Relaxed structures from a DFT study of Pd on Si's site in GeSi3 (P-4m2)

They can include metastable forms and reference structures, such as a clean host or a free molecule. Learned potentials proposed many of the starting structures, and made any amorphous part.

A periodic cell (Ge12PdSi35, charge -4), relaxed in HSE06:
48
Lattice="-3.8855 -7.7711 -5.4926 3.8855 -7.7711 5.4926 -7.7711 3.8855 5.4926" pbc="T T T"
Si -5.789 -5.833 -2.858
Si -1.939 -9.653 -2.67
Si -1.92 -7.665 -1.455
Si -1.952 -11.632 -1.447
Si -5.801 -7.726 -1.423
Si -5.79 -3.926 -1.45
Si -1.922 -3.937 -1.446
Ge -0.045 -11.716 -0.005
Ge -3.83 -7.799 -0.021
Ge -0.044 -7.812 0.004
Ge -7.773 -7.735 -0.021
Ge -7.706 -3.833 -0.001
Ge -3.833 -3.836 -0.021
Ge -0.047 -3.789 0.013
Si 0.028 -5.796 1.321
Si 0.093 -13.623 1.415
Si 0 -9.764 1.4
Si -3.916 -9.721 1.414
Si -7.788 -5.792 1.408
Si -3.876 -5.815 1.356
Si -3.874 -1.923 1.435
Si 0.051 -1.869 1.427
Si -7.811 -1.935 1.454
Si -1.945 -9.724 2.739
Si -5.814 -5.821 2.738
Si -1.903 -5.794 2.692
Pd -9.699 -1.913 2.719
Si -5.831 -1.907 2.711
Si -1.91 -1.903 2.742
Si -5.844 -9.72 2.777
Si 1.881 -9.733 2.814
Si 1.915 -7.756 4.028
Si -1.943 -7.734 4.035
Si -5.833 -11.666 4.127
Si -5.833 -7.756 4.113
Si -5.859 -3.859 4.075
Si -1.942 -3.866 4.071
Si -5.874 0.019 4.088
Ge -3.847 -7.811 5.499
Ge -0.009 -7.768 5.479
Ge 3.827 -7.73 5.469
Ge -3.902 -3.902 5.492
Ge 0 -3.894 5.493
Si -3.962 -5.857 6.91
Si -0.046 -5.84 6.908
Si -3.877 -1.928 6.871
Si -1.997 -5.812 8.236
Si -5.834 -1.915 8.202

A periodic cell (Ge12PdSi35, charge -3, net moment 1 μB), relaxed in HSE06:
48
Lattice="-3.8855 -7.7711 -5.4926 3.8855 -7.7711 5.4926 -7.7711 3.8855 5.4926" pbc="T T T"
Si -5.821 -5.853 -2.831
Si -1.931 -9.617 -2.688
Si -1.959 -11.62 -1.442
Si -5.806 -7.747 -1.403
Si -1.918 -7.636 -1.383
Si -1.94 -4.037 -1.382
Si -5.797 -3.938 -1.439
Ge -0.055 -11.71 -0.008
Ge -3.848 -7.796 0.015
Ge -0.019 -7.807 0.033
Ge -7.773 -7.75 -0.001
Ge -7.713 -3.852 -0.008
Ge -3.861 -3.858 0.013
Ge -0.031 -3.827 0.027
Si 0.032 -13.618 1.41
Si 0.003 -9.772 1.401
Si -3.908 -9.73 1.429
Si -7.777 -5.798 1.41
Si -3.888 -5.824 1.396
Si 0.027 -5.813 1.371
Si -7.78 -1.955 1.441
Si -3.86 -1.93 1.445
Si 0.047 -1.887 1.423
Si -1.917 -5.812 2.723
Si 1.938 -5.83 2.747
Pd -9.714 -1.952 2.688
Si -5.817 -1.925 2.72
Si 1.898 -9.825 2.802
Si -5.841 -9.731 2.783
Si -1.938 -9.733 2.751
Si -5.825 -5.839 2.763
Si -1.903 -1.923 2.757
Si 1.931 -7.821 4.048
Si -5.832 -11.678 4.127
Si -5.834 -7.778 4.127
Si -1.935 -7.755 4.06
Si -5.853 -3.873 4.085
Si -1.948 -3.882 4.092
Si -5.86 -0.001 4.099
Ge -3.845 -7.819 5.5
Ge 0.002 -7.781 5.493
Ge 3.839 -7.747 5.479
Ge -3.909 -3.907 5.506
Ge -0.003 -3.893 5.501
Si -3.946 -5.87 6.907
Si -0.049 -5.843 6.909
Si -3.884 -1.941 6.891
Si -1.996 -5.83 8.246

A periodic cell (Ge12PdSi35, charge -2, net moment 2 μB), relaxed in HSE06:
48
Lattice="-3.8855 -7.7711 -5.4926 3.8855 -7.7711 5.4926 -7.7711 3.8855 5.4926" pbc="T T T"
Si -5.917 -5.835 -2.784
Si -1.929 -7.688 -1.475
Si -1.941 -3.975 -1.47
Si -1.948 -11.645 -1.421
Si -5.821 -7.757 -1.41
Si -5.828 -3.905 -1.418
Ge -0.037 -15.503 0.015
Ge -0.038 -11.707 0.023
Ge -7.763 -7.761 0.01
Ge -3.846 -7.776 -0.028
Ge -0.035 -7.789 -0.022
Ge -3.851 -3.875 -0.03
Ge -0.037 -3.857 -0.022
Ge -7.732 -3.835 0.041
Si -3.899 -9.708 1.403
Si -0.018 -9.74 1.385
Si -7.755 -5.812 1.41
Si -3.885 -5.826 1.378
Si 0.007 -5.821 1.359
Si -3.815 -1.943 1.402
Si 0.044 -1.915 1.389
Si -0.07 -13.611 1.484
Si -7.686 -1.941 1.512
Pd -9.714 -1.943 2.618
Si -1.95 -9.716 2.749
Si -1.929 -5.818 2.721
Si 1.933 -5.826 2.732
Si -5.722 -1.934 2.745
Si -1.887 -1.932 2.744
Si -5.825 -9.715 2.78
Si 1.891 -9.749 2.767
Si -9.698 -5.796 2.761
Si -5.812 -5.842 2.767
Si -5.828 -11.649 4.145
Si -5.827 -7.779 4.142
Si -1.95 -7.755 4.073
Si 1.931 -7.781 4.068
Si -5.827 -3.882 4.093
Si -1.944 -3.884 4.083
Si -5.833 0.002 4.1
Ge -3.855 -7.813 5.538
Ge -0.007 -7.773 5.49
Ge -3.889 -3.896 5.509
Ge -0.006 -3.885 5.495
Si -3.935 -5.845 6.912
Si -0.089 -5.832 6.899
Si -3.875 -1.941 6.902
Si -2.004 -5.814 8.27

A periodic cell (Ge12PdSi35, net moment 2 μB), relaxed in HSE06:
48
Lattice="-3.8855 -7.7711 -5.4926 3.8855 -7.7711 5.4926 -7.7711 3.8855 5.4926" pbc="T T T"
Si -5.842 -5.836 -2.757
Si -1.951 -11.624 -1.405
Si -5.826 -7.761 -1.395
Si -5.825 -3.895 -1.407
Si -1.94 -7.702 -1.344
Si -1.954 -3.966 -1.349
Ge -3.887 -11.652 0.007
Ge -0.011 -11.65 -0.011
Ge -7.774 -7.769 0.008
Ge -3.891 -7.772 0.023
Ge 0.005 -7.777 0.024
Ge -7.764 -3.881 -0.003
Ge -3.897 -3.887 0.022
Ge 0.002 -3.881 0.011
Si -0.024 -13.591 1.402
Si -3.891 -9.725 1.42
Si -0.005 -9.739 1.412
Si -7.765 -5.818 1.401
Si -3.894 -5.829 1.422
Si 0.008 -5.827 1.415
Si -7.741 -1.94 1.403
Si -3.868 -1.933 1.422
Si 0.005 -1.92 1.412
Si 1.936 -9.794 2.748
Si -9.706 -5.753 2.739
Pd -9.713 -1.948 2.704
Si -5.834 -9.717 2.76
Si -1.943 -9.715 2.757
Si -5.835 -5.827 2.765
Si -1.938 -5.817 2.751
Si 1.943 -5.827 2.756
Si -5.813 -1.94 2.754
Si -1.928 -1.937 2.763
Si -5.828 -11.663 4.097
Si -5.828 -7.774 4.1
Si -1.933 -7.764 4.084
Si 1.943 -7.804 4.097
Si -5.832 -3.882 4.099
Si -1.946 -3.884 4.101
Si -5.831 0.004 4.095
Ge -3.874 -7.774 5.488
Ge 0.002 -7.777 5.5
Ge -3.893 -3.888 5.506
Ge -7.77 3.881 5.49
Si -3.896 -5.842 6.896
Si -0.018 -5.831 6.895
Si -3.888 -1.943 6.902
Si -1.957 -5.832 8.242

A periodic cell (Ge12PdSi35, charge -1, net moment 1 μB), relaxed in HSE06:
48
Lattice="-3.8855 -7.7711 -5.4926 3.8855 -7.7711 5.4926 -7.7711 3.8855 5.4926" pbc="T T T"
Ge -3.894 -7.767 -5.48
Si -5.809 -5.832 -2.758
Si -1.94 -9.712 -2.729
Pd -1.935 -5.825 -2.714
Si -1.944 -11.66 -1.399
Si -5.82 -7.764 -1.4
Si -1.942 -7.778 -1.406
Si -5.823 -3.892 -1.402
Si -1.94 -3.879 -1.402
Ge -0.007 -11.669 0.013
Ge -7.771 -7.762 0
Ge -3.872 -7.784 0.006
Ge -0.019 -7.788 0.005
Ge -7.763 -3.872 0.014
Ge -3.873 -3.875 0.002
Ge -0.016 -3.865 0.007
Si 0.043 -13.607 1.429
Si -3.897 -9.723 1.416
Si 0.003 -9.729 1.416
Si -7.773 -5.823 1.409
Si -3.881 -5.827 1.397
Si 0.003 -5.826 1.391
Si -7.797 -1.937 1.426
Si -3.889 -1.939 1.421
Si 0.009 -1.93 1.42
Si -1.934 -5.824 2.746
Si 1.938 -5.83 2.747
Si -5.84 -1.935 2.749
Si -5.836 -9.721 2.762
Si -1.945 -9.718 2.754
Si 1.936 -9.716 2.764
Si -5.824 -5.827 2.752
Si -1.937 -1.935 2.756
Si -5.833 -11.663 4.106
Si -5.833 -7.77 4.097
Si -1.943 -7.768 4.086
Si 1.94 -7.773 4.095
Si -5.839 -3.882 4.093
Si -1.945 -3.884 4.091
Si -5.84 0.002 4.098
Ge -3.882 -7.779 5.502
Ge -0.004 -7.774 5.503
Ge -3.893 -3.89 5.5
Ge -0.003 -3.892 5.503
Si -3.894 -5.834 6.903
Si -0.005 -5.834 6.906
Si -3.887 -1.94 6.894
Si -1.947 -5.828 8.25

A periodic cell (Ge12PdSi35, charge +2), relaxed in DD-RSH-CAM:
48
Lattice="-3.8855 -7.7711 -5.4926 3.8855 -7.7711 5.4926 -7.7711 3.8855 5.4926" pbc="T T T"
Si -5.802 -5.821 -2.722
Pd -1.925 -5.825 -2.643
Si -1.935 -11.677 -1.382
Si -1.955 -7.887 -1.408
Si -5.83 -7.776 -1.426
Si -5.849 -3.858 -1.401
Si -1.963 -3.781 -1.399
Ge -3.902 -7.764 -0.02
Ge -11.615 -3.897 -0.002
Ge -7.813 -3.896 0.001
Ge -3.908 -3.897 -0.012
Si 0.056 -13.589 1.436
Si -3.881 -9.723 1.394
Si -0.013 -9.71 1.416
Si -7.754 -5.845 1.381
Si -3.874 -5.833 1.399
Si -0.015 -5.836 1.401
Si -7.807 -1.936 1.403
Si -3.911 -1.934 1.396
Si -0.033 -1.947 1.392
Si -5.83 -9.708 2.722
Si -1.957 -9.699 2.744
Si -9.713 -5.875 2.668
Si -5.823 -5.826 2.726
Si -1.946 -5.827 2.748
Si -1.962 -1.946 2.736
Si -5.862 -1.952 2.77
Si -5.827 -11.651 4.052
Si -5.822 -7.77 4.055
Si -1.946 -7.772 4.09
Si 1.949 -7.738 4.122
Si -5.819 -3.903 4.078
Si -1.941 -3.885 4.07
Si -5.817 0.012 4.069
Ge -3.912 -7.752 5.488
Ge -0.005 -7.771 5.491
Ge -7.73 -7.744 5.489
Ge -7.772 -3.881 5.459
Ge -3.876 -3.882 5.476
Ge -0.002 -3.883 5.48
Ge -7.764 -0.023 5.452
Ge -3.88 -0.012 5.471
Si -3.858 -5.815 6.884
Si 0.027 -5.823 6.881
Si -3.884 -1.946 6.88
Si -5.813 -5.779 8.188
Si -1.916 -5.83 8.221
Si -5.824 -1.94 8.207

A periodic cell (Ge12PdSi35, charge +1, net moment 1 μB), relaxed in DD-RSH-CAM:
48
Lattice="-3.8855 -7.7711 -5.4926 3.8855 -7.7711 5.4926 -7.7711 3.8855 5.4926" pbc="T T T"
Si -5.918 -5.821 -2.728
Si -1.943 -7.78 -1.458
Si -1.96 -3.893 -1.452
Si -1.941 -11.658 -1.396
Si -5.834 -7.776 -1.427
Si -5.853 -3.863 -1.405
Ge -3.882 -7.752 -0.04
Ge -11.641 -3.871 0.011
Ge -7.786 -3.871 0.031
Ge -3.888 -3.903 -0.034
Si -3.887 -9.707 1.383
Si -0.028 -9.712 1.394
Si -7.738 -5.838 1.395
Si -3.88 -5.83 1.395
Si -0.01 -5.835 1.391
Si -3.832 -1.944 1.379
Si 0.003 -1.944 1.373
Si -0.088 -13.587 1.481
Si -7.675 -1.942 1.474
Si -5.822 -9.705 2.738
Si -1.961 -9.698 2.74
Si -9.698 -5.833 2.68
Si -1.943 -5.826 2.74
Pd -9.709 -1.942 2.668
Si -1.913 -1.948 2.731
Si -5.812 -5.839 2.752
Si -5.735 -1.954 2.763
Si -5.824 -11.636 4.093
Si -5.82 -7.783 4.098
Si -1.952 -7.769 4.086
Si 1.941 -7.759 4.106
Si -5.806 -3.9 4.085
Si -1.943 -3.886 4.071
Si -5.808 0.002 4.079
Ge -7.781 -3.877 5.446
Ge -7.779 -0.022 5.439
Ge -7.762 -7.768 5.502
Ge -3.89 -7.779 5.523
Ge -0.008 -7.769 5.489
Ge -3.873 -3.888 5.495
Ge -0.007 -3.879 5.482
Ge -3.874 -0.01 5.491
Si -3.886 -5.825 6.901
Si -0.053 -5.822 6.886
Si -3.882 -1.947 6.897
Si -5.845 -5.822 8.197
Si -5.833 -1.94 8.214
Si -1.964 -5.82 8.256

A periodic cell (Ge12PdSi35), relaxed in DD-RSH-CAM:
48
Lattice="-3.8855 -7.7711 -5.4926 3.8855 -7.7711 5.4926 -7.7711 3.8855 5.4926" pbc="T T T"
Ge -3.898 -7.726 -5.446
Si -6.023 -5.821 -2.716
Si -1.936 -7.679 -1.512
Si -1.958 -3.998 -1.506
Si -1.941 -11.646 -1.392
Si -5.84 -7.772 -1.413
Si -5.866 -3.869 -1.388
Ge -3.859 -7.746 -0.052
Ge -7.753 -7.779 0.034
Ge -3.864 -3.913 -0.049
Ge -0.019 -11.695 0.05
Ge -7.766 -3.83 0.09
Si -3.89 -9.696 1.391
Si -0.046 -9.713 1.381
Si -7.724 -5.827 1.423
Si -3.89 -5.834 1.402
Si -0.012 -5.835 1.397
Si -3.761 -1.956 1.373
Si 0.034 -1.947 1.362
Si -0.183 -13.597 1.577
Si -7.586 -1.939 1.599
Pd -9.715 -1.944 2.509
Si 1.893 -9.742 2.722
Si -9.689 -5.805 2.702
Si -1.948 -5.831 2.747
Si 1.929 -5.829 2.74
Si -1.867 -1.946 2.739
Si -5.812 -9.703 2.776
Si -1.964 -9.701 2.752
Si -5.804 -5.848 2.794
Si -5.618 -1.956 2.777
Si -5.822 -11.626 4.15
Si -1.961 -7.77 4.101
Si 1.935 -7.778 4.107
Si -5.796 -3.894 4.109
Si -1.944 -3.887 4.081
Si -5.799 -0.007 4.105
Si -5.821 -7.792 4.157
Ge -7.802 -3.87 5.438
Ge -7.801 -0.03 5.43
Ge -0.012 -7.766 5.502
Ge -3.869 -3.892 5.527
Ge -0.011 -3.876 5.495
Ge -3.871 -7.815 5.579
Si -3.916 -5.836 6.929
Si -0.128 -5.818 6.905
Si -3.877 -1.948 6.932
Si -2.011 -5.813 8.302

A periodic cell (Ge12PdSi35, charge -1, net moment 1 μB), relaxed in DD-RSH-CAM:
48
Lattice="-3.8855 -7.7711 -5.4926 3.8855 -7.7711 5.4926 -7.7711 3.8855 5.4926" pbc="T T T"
Ge -3.903 -7.719 -5.443
Si -5.963 -5.824 -2.745
Si -1.942 -4.047 -1.499
Si -1.956 -11.629 -1.423
Si -5.825 -7.761 -1.407
Si -1.951 -7.673 -1.412
Si -5.858 -3.883 -1.389
Ge -0.046 -11.686 0.015
Ge -7.758 -7.754 0.025
Ge -3.872 -7.789 0.005
Ge -0.027 -7.784 -0.004
Ge -3.855 -3.923 -0.043
Ge -7.764 -3.813 0.08
Si -3.906 -9.727 1.427
Si -0.023 -9.738 1.396
Si -7.746 -5.801 1.428
Si -3.896 -5.839 1.41
Si 0.012 -5.828 1.389
Si -3.781 -1.965 1.384
Si 0.034 -1.931 1.374
Si -0.126 -13.554 1.524
Si -7.647 -1.875 1.537
Pd -9.716 -1.997 2.572
Si 1.909 -9.792 2.744
Si -9.704 -5.772 2.737
Si -1.93 -5.813 2.73
Si -5.679 -1.948 2.741
Si -1.878 -1.939 2.745
Si -5.832 -9.716 2.79
Si -1.952 -9.714 2.755
Si -5.815 -5.838 2.793
Si 1.935 -5.832 2.751
Si -5.825 -7.784 4.146
Si -1.933 -7.752 4.065
Si 1.949 -7.803 4.096
Si -5.825 -3.877 4.102
Si -1.944 -3.882 4.086
Si -5.806 -0.007 4.091
Si -5.831 -11.644 4.151
Ge -7.793 -0.015 5.442
Ge -3.838 -7.789 5.521
Ge -0.001 -7.779 5.496
Ge -3.886 -3.883 5.516
Ge -0.007 -3.888 5.5
Si -3.918 -5.836 6.911
Si -0.101 -5.833 6.909
Si -3.881 -1.935 6.919
Si -2.006 -5.816 8.283

A periodic cell (Ge12PdSi35, charge -2), relaxed in DD-RSH-CAM:
48
Lattice="-3.8855 -7.7711 -5.4926 3.8855 -7.7711 5.4926 -7.7711 3.8855 5.4926" pbc="T T T"
Si -5.835 -5.854 -2.838
Si -1.966 -11.571 -1.461
Si -5.792 -3.935 -1.466
Si -5.809 -7.743 -1.413
Si -1.883 -7.559 -1.358
Si -1.986 -4.084 -1.308
Ge -0.064 -11.687 -0.034
Ge -3.885 -11.646 0
Ge -3.847 -7.755 0.005
Ge 0.014 -7.789 0.049
Ge -7.703 -3.875 -0.048
Ge -3.907 -3.845 0.049
Ge -0.026 -3.844 0.033
Si -0.002 -13.593 1.393
Si -0.001 -9.772 1.393
Si -3.895 -9.71 1.414
Si -7.758 -5.8 1.393
Si -3.902 -5.815 1.425
Si 0.029 -5.812 1.411
Si -7.76 -2.004 1.425
Si 0.04 -1.878 1.409
Si -3.856 -1.901 1.454
Si -1.936 -9.722 2.742
Si -1.929 -5.812 2.736
Pd -9.719 -1.917 2.667
Si -5.814 -1.928 2.718
Si 1.905 -9.883 2.777
Si -5.836 -9.722 2.76
Si -5.833 -5.833 2.776
Si 1.943 -5.822 2.762
Si -9.687 -5.661 2.756
Si -1.898 -1.923 2.756
Si 1.945 -7.846 4.048
Si -5.822 -11.674 4.096
Si -5.839 -7.782 4.112
Si -1.944 -7.761 4.066
Si -5.837 -3.866 4.085
Si -1.946 -3.879 4.089
Si -5.862 -0.003 4.088
Ge -3.863 -7.836 5.498
Ge 0.007 -7.771 5.481
Ge 3.86 -7.741 5.463
Ge -3.901 -3.912 5.51
Ge -3.892 0.011 5.485
Si -3.938 -5.886 6.902
Si -0.05 -5.832 6.899
Si -3.89 -1.944 6.894
Si -1.995 -5.834 8.235

A periodic cell (Ge12PdSi35, charge -4), relaxed in DD-RSH-CAM:
48
Lattice="-3.8855 -7.7711 -5.4926 3.8855 -7.7711 5.4926 -7.7711 3.8855 5.4926" pbc="T T T"
Si -5.787 -5.831 -2.864
Si -1.941 -9.647 -2.667
Si -1.952 -11.628 -1.452
Si -1.917 -7.659 -1.454
Si -5.792 -3.926 -1.457
Si -5.804 -7.723 -1.433
Si -1.921 -3.936 -1.446
Ge -0.043 -11.717 -0.006
Ge -3.833 -7.798 -0.025
Ge -0.04 -7.812 0.006
Ge -7.773 -7.735 -0.022
Ge -7.705 -3.837 0.002
Ge -3.837 -3.84 -0.022
Ge -0.044 -3.79 0.014
Si 0.031 -5.795 1.327
Si 0.095 -13.626 1.416
Si -0.009 -9.766 1.406
Si -3.917 -9.721 1.414
Si -7.791 -5.796 1.416
Si -3.874 -5.817 1.361
Si -3.874 -1.926 1.44
Si 0.047 -1.87 1.436
Si -7.803 -1.937 1.458
Si -1.951 -9.722 2.741
Si -5.813 -5.82 2.738
Si -1.901 -5.794 2.693
Pd -9.694 -1.91 2.716
Si -5.827 -1.907 2.713
Si -1.913 -1.903 2.744
Si -5.841 -9.718 2.777
Si 1.873 -9.736 2.815
Si 1.912 -7.755 4.02
Si -1.946 -7.733 4.033
Si -5.83 -11.665 4.121
Si -5.832 -7.755 4.106
Si -5.856 -3.859 4.07
Si -1.94 -3.867 4.065
Si -5.874 0.023 4.081
Ge -3.849 -7.81 5.504
Ge -0.01 -7.771 5.48
Ge 3.826 -7.735 5.466
Ge -3.9 -3.906 5.493
Ge 0.001 -3.897 5.493
Si -3.969 -5.857 6.921
Si -0.047 -5.843 6.914
Si -3.872 -1.929 6.873
Si -1.999 -5.808 8.235
Si -5.828 -1.912 8.197

A periodic cell (Ge12PdSi35, charge -3, net moment 1 μB), relaxed in DD-RSH-CAM:
48
Lattice="-3.8855 -7.7711 -5.4926 3.8855 -7.7711 5.4926 -7.7711 3.8855 5.4926" pbc="T T T"
Si -5.818 -5.854 -2.835
Si -1.931 -9.618 -2.687
Si -1.958 -11.62 -1.447
Si -5.806 -7.746 -1.41
Si -1.917 -7.639 -1.387
Si -1.939 -4.035 -1.386
Si -5.799 -3.939 -1.446
Ge -0.055 -11.712 -0.007
Ge -3.848 -7.794 0.012
Ge -0.018 -7.807 0.033
Ge -7.773 -7.749 -0.002
Ge -7.713 -3.85 -0.006
Ge -3.862 -3.858 0.01
Ge -0.031 -3.824 0.027
Si 0.036 -13.621 1.416
Si -0.003 -9.773 1.405
Si -3.909 -9.73 1.431
Si -7.777 -5.798 1.416
Si -3.888 -5.824 1.401
Si 0.029 -5.811 1.375
Si -7.779 -1.954 1.449
Si 0.047 -1.886 1.429
Si -3.86 -1.931 1.45
Si -1.915 -5.811 2.722
Si 1.94 -5.83 2.745
Pd -9.711 -1.952 2.691
Si -5.816 -1.924 2.721
Si 1.892 -9.825 2.803
Si -5.841 -9.731 2.783
Si -1.942 -9.732 2.753
Si -5.824 -5.84 2.763
Si -1.903 -1.924 2.757
Si 1.93 -7.821 4.042
Si -5.831 -11.679 4.122
Si -5.833 -7.778 4.123
Si -1.936 -7.754 4.056
Si -5.853 -3.873 4.08
Si -1.948 -3.882 4.087
Si -5.86 0.002 4.093
Ge -3.845 -7.818 5.503
Ge 0.002 -7.782 5.493
Ge 3.839 -7.748 5.478
Ge -3.908 -3.909 5.506
Ge -0.002 -3.895 5.501
Si -3.951 -5.869 6.915
Si -0.049 -5.844 6.915
Si -3.881 -1.941 6.894
Si -1.998 -5.829 8.244

A periodic cell (Ge12PdSi35, charge -2, net moment 2 μB), relaxed in DD-RSH-CAM:
48
Lattice="-3.8855 -7.7711 -5.4926 3.8855 -7.7711 5.4926 -7.7711 3.8855 5.4926" pbc="T T T"
Si -5.917 -5.834 -2.786
Si -1.929 -7.689 -1.483
Si -1.942 -3.975 -1.477
Si -1.946 -11.646 -1.425
Si -5.821 -7.757 -1.417
Si -5.83 -3.905 -1.423
Ge -0.037 -15.502 0.016
Ge -0.038 -11.71 0.025
Ge -7.762 -7.761 0.009
Ge -3.845 -7.776 -0.031
Ge -0.037 -7.789 -0.024
Ge -3.852 -3.876 -0.033
Ge -0.038 -3.856 -0.024
Ge -7.732 -3.833 0.044
Si -3.9 -9.708 1.406
Si -0.022 -9.74 1.388
Si -7.754 -5.813 1.416
Si -3.885 -5.825 1.383
Si 0.008 -5.82 1.362
Si -3.813 -1.945 1.407
Si 0.046 -1.915 1.394
Si -0.067 -13.613 1.491
Si -7.684 -1.941 1.52
Pd -9.711 -1.943 2.618
Si -1.952 -9.715 2.749
Si -1.928 -5.819 2.72
Si -5.719 -1.934 2.745
Si -1.885 -1.932 2.743
Si -5.824 -9.715 2.78
Si 1.886 -9.748 2.768
Si -9.697 -5.797 2.762
Si -5.81 -5.842 2.768
Si -5.827 -11.648 4.141
Si -5.826 -7.78 4.139
Si -1.951 -7.754 4.07
Si 1.93 -7.78 4.063
Si -5.827 -3.882 4.088
Si -1.944 -3.884 4.077
Si -5.833 0.003 4.096
Ge -3.855 -7.814 5.541
Ge -0.007 -7.773 5.49
Ge -3.888 -3.898 5.51
Ge -0.005 -3.886 5.495
Si -3.94 -5.845 6.92
Si -0.092 -5.832 6.906
Si -3.873 -1.941 6.906
Si -5.838 -1.94 8.223
Si -2.007 -5.813 8.271

A periodic cell (Ge12PdSi35, net moment 2 μB), relaxed in DD-RSH-CAM:
48
Lattice="-3.8855 -7.7711 -5.4926 3.8855 -7.7711 5.4926 -7.7711 3.8855 5.4926" pbc="T T T"
Si -5.838 -5.836 -2.76
Si -1.95 -11.624 -1.41
Si -5.825 -7.761 -1.402
Si -1.94 -7.706 -1.353
Si -1.954 -3.963 -1.355
Si -5.825 -3.896 -1.413
Ge -3.886 -11.653 0.007
Ge -0.011 -11.653 -0.009
Ge -7.773 -7.769 0.006
Ge -3.89 -7.771 0.021
Ge 0.003 -7.777 0.023
Ge -7.764 -3.878 -0.001
Ge -3.896 -3.887 0.02
Ge 0.002 -3.88 0.01
Si -0.017 -13.593 1.411
Si -3.891 -9.725 1.424
Si -0.007 -9.739 1.416
Si -7.764 -5.818 1.406
Si -3.894 -5.828 1.427
Si 0.009 -5.826 1.418
Si -7.747 -1.94 1.413
Si -3.869 -1.933 1.428
Si 0.004 -1.919 1.417
Si 1.934 -9.793 2.747
Si -9.706 -5.754 2.738
Si -1.937 -5.816 2.75
Pd -9.713 -1.948 2.712
Si -5.834 -9.717 2.76
Si -1.944 -9.715 2.757
Si -5.834 -5.828 2.766
Si 1.943 -5.828 2.756
Si -5.815 -1.94 2.753
Si -1.928 -1.937 2.763
Si -5.828 -11.663 4.092
Si -5.828 -7.775 4.096
Si -1.934 -7.763 4.079
Si 1.944 -7.804 4.092
Si -5.833 -3.882 4.094
Si -1.946 -3.884 4.096
Si -5.831 0.005 4.089
Ge -3.874 -7.776 5.491
Ge 0.002 -7.778 5.5
Ge -3.893 -3.888 5.506
Ge -7.77 3.882 5.49
Si -3.897 -5.842 6.902
Si -0.018 -5.831 6.9
Si -3.888 -1.943 6.906
Si -1.957 -5.831 8.241

A periodic cell (Ge12PdSi35, charge -1, net moment 1 μB), relaxed in DD-RSH-CAM:
48
Lattice="-3.8855 -7.7711 -5.4926 3.8855 -7.7711 5.4926 -7.7711 3.8855 5.4926" pbc="T T T"
Si -5.808 -5.834 -2.77
Si -1.935 -9.711 -2.725
Pd -1.934 -5.827 -2.712
Si -1.941 -11.661 -1.403
Si -5.819 -7.76 -1.406
Si -1.946 -7.779 -1.409
Si -5.819 -3.901 -1.409
Si -1.939 -3.882 -1.403
Ge -3.885 -11.66 0.013
Ge -0.005 -11.678 0.015
Ge -7.771 -7.764 0.001
Ge -3.873 -7.788 0.008
Ge -0.024 -7.794 0.006
Ge -7.76 -3.865 0.012
Ge -3.871 -3.87 0.005
Ge -0.016 -3.853 0.011
Ge -0.012 0.004 0.007
Si 0.048 -13.615 1.432
Si -3.898 -9.723 1.427
Si -0.001 -9.737 1.419
Si -7.773 -5.819 1.407
Si -3.883 -5.827 1.396
Si 0.006 -5.824 1.385
Si -7.795 -1.938 1.435
Si -3.889 -1.938 1.433
Si 0.016 -1.919 1.428
Si -5.825 -5.829 2.749
Si -1.931 -5.818 2.736
Si 1.939 -5.825 2.74
Si -5.836 -9.72 2.771
Si -1.945 -9.719 2.761
Si 1.926 -9.719 2.771
Si -5.841 -1.934 2.754
Si -1.933 -1.934 2.758
Si -5.832 -11.667 4.103
Si -5.828 -7.767 4.099
Si -1.94 -7.759 4.077
Si 1.936 -7.767 4.085
Si -5.843 -3.885 4.089
Si -1.942 -3.885 4.088
Si -5.843 0.006 4.095
Ge -3.874 -7.783 5.505
Ge -0.003 -7.777 5.504
Ge -3.893 -3.891 5.498
Si -3.909 -5.836 6.906
Si -0.011 -5.835 6.91
Si -3.881 -1.942 6.898
Si -1.96 -5.829 8.244

A periodic cell (Ge12PdSi35, charge +1, atomic moments summing to 0.5 μB), relaxed in r2SCAN:
48
Lattice="-3.8855 -7.7711 -5.4926 3.8855 -7.7711 5.4926 -7.7711 3.8855 5.4926" pbc="T T T"
Ge -3.886 -7.769 -5.467
Si -5.901 -5.82 -2.718
Si -1.942 -11.663 -1.374
Si -5.828 -7.778 -1.415
Si -1.932 -7.787 -1.432
Si -5.85 -3.862 -1.384
Si -1.96 -3.888 -1.421
Ge -3.894 -11.648 0.005
Ge 0.004 -11.64 0.026
Ge -7.755 -7.783 0.004
Ge -3.876 -7.749 -0.03
Ge -7.787 -3.884 0.038
Ge -3.885 -3.905 -0.013
Si -3.899 -9.705 1.394
Si -0.02 -9.702 1.414
Si -7.74 -5.846 1.409
Si -3.879 -5.835 1.414
Si -0.007 -5.837 1.412
Si 0.005 -1.951 1.395
Si -3.857 -1.946 1.4
Si -0.08 -13.584 1.477
Si -7.695 -1.953 1.479
Si -1.965 -9.705 2.743
Si 1.93 -9.707 2.731
Si -9.696 -5.839 2.704
Pd -9.714 -1.943 2.697
Si -1.923 -1.95 2.736
Si -5.83 -9.708 2.756
Si -5.814 -5.842 2.77
Si -1.942 -5.832 2.759
Si -5.76 -1.954 2.777
Si -5.835 -11.639 4.118
Si -5.824 -7.787 4.123
Si -1.952 -7.782 4.104
Si 1.93 -7.753 4.128
Si -5.807 -3.901 4.106
Si -1.937 -3.883 4.082
Si -5.814 0.004 4.097
Ge -3.89 -7.777 5.538
Ge -0.015 -7.769 5.514
Ge -7.779 -3.876 5.463
Ge -3.867 -3.895 5.501
Ge -7.783 -0.025 5.457
Si -3.885 -5.825 6.918
Si -0.041 -5.815 6.902
Si -3.879 -1.954 6.899
Si -5.825 -1.939 8.224
Si -1.957 -5.817 8.268
